Relaxed crystal structures

Rb2HgCl4 (I4/mmm), relaxed in r2SCAN+rVV10:
{"group": "I4/mmm", "cell": {"a": 5.274, "c": 16.018}, "sites": [["Rb", "4e", 0, 0, 0.3634], ["Hg", "2a", 0, 0, 0], ["Cl", "4c", 0, 0.5, 0], ["Cl", "4e", 0, 0, 0.1632]]}

Rb2PbCl6 (Fm-3m), relaxed in r2SCAN+rVV10:
{"group": "Fm-3m", "cell": {"a": 10.132}, "sites": [["Rb", "8c", 0.25, 0.25, 0.25], ["Pb", "4a", 0, 0, 0], ["Cl", "24e", 0.2499, 0, 0]]}

Rb2HgPdCl6 (I4/mmm), relaxed in r2SCAN+rVV10:
{"group": "I4/mmm", "cell": {"a": 7.3, "c": 10.451}, "sites": [["Rb", "4d", 0, 0.5, 0.25], ["Pd", "2a", 0, 0, 0], ["Hg", "2b", 0, 0, 0.5], ["Cl", "8h", 0.2248, 0.2248, 0], ["Cl", "4e", 0, 0, 0.2735]]}

RbAuCl3 (P42/mnm), relaxed in r2SCAN+rVV10:
{"group": "P4_2/mnm", "cell": {"a": 7.398, "c": 10.22}, "sites": [["Rb", "4d", 0, 0.5, 0.25], ["Au", "2a", 0, 0, 0], ["Au", "2b", 0, 0, 0.5], ["Cl", "4e", 0, 0, 0.2305], ["Cl", "4f", 0.2252, 0.2252, 0], ["Cl", "4g", 0.28, 0.72, 0]]}

RbHgRhCl6 (Imma), relaxed in r2SCAN+rVV10:
{"group": "Imma", "cell": {"a": 8.911, "b": 9.063, "c": 12.616}, "sites": [["Rb", "4e", 0, 0.25, 0.665], ["Rh", "4a", 0, 0, 0], ["Hg", "4c", 0.25, 0.25, 0.25], ["Cl", "4e", 0, 0.25, 0.9513], ["Cl", "4e", 0, 0.25, 0.3537], ["Cl", "16j", 0.1883, 0.0125, 0.1286]]}

RbAuCl3 (C2/m), no spin, relaxed in r2SCAN+rVV10:
{"group": "C2/m", "cell": {"a": 12.39, "b": 7.034, "c": 7.551, "beta": 121.5}, "sites": [["Rb", "4i", 0.2407, 0, 0.7394], ["Au", "2a", 0, 0, 0], ["Au", "2d", 0, 0.5, 0.5], ["Cl", "4i", 0.2181, 0, 0.1614], ["Cl", "8j", 0.0246, 0.2651, 0.3034]]}

RbAuCl3 (P21/c), relaxed in r2SCAN+rVV10:
{"group": "P2_1/c", "cell": {"a": 6.716, "b": 8.184, "c": 12.339, "beta": 122.84}, "sites": [["Rb", "4e", 0.2145, 0.1001, 0.7509], ["Au", "2a", 0, 0, 0], ["Au", "2d", 0.5, 0, 0.5], ["Cl", "4e", 0.1928, 0.1651, 0.4723], ["Cl", "4e", 0.2517, 0.6575, 0.4712], ["Cl", "4e", 0.317, 0.5128, 0.7751]]}

RbAuCl3 (C2/m), relaxed in r2SCAN+rVV10:
{"group": "C2/m", "cell": {"a": 11.219, "b": 6.675, "c": 7.694, "beta": 92.88}, "sites": [["Rb", "4i", 0.6494, 0, 0.2608], ["Au", "2a", 0, 0, 0], ["Au", "2c", 0, 0, 0.5], ["Cl", "4i", 0.1795, 0, 0.3706], ["Cl", "8j", 0.8907, 0.2455, 0.1294]]}
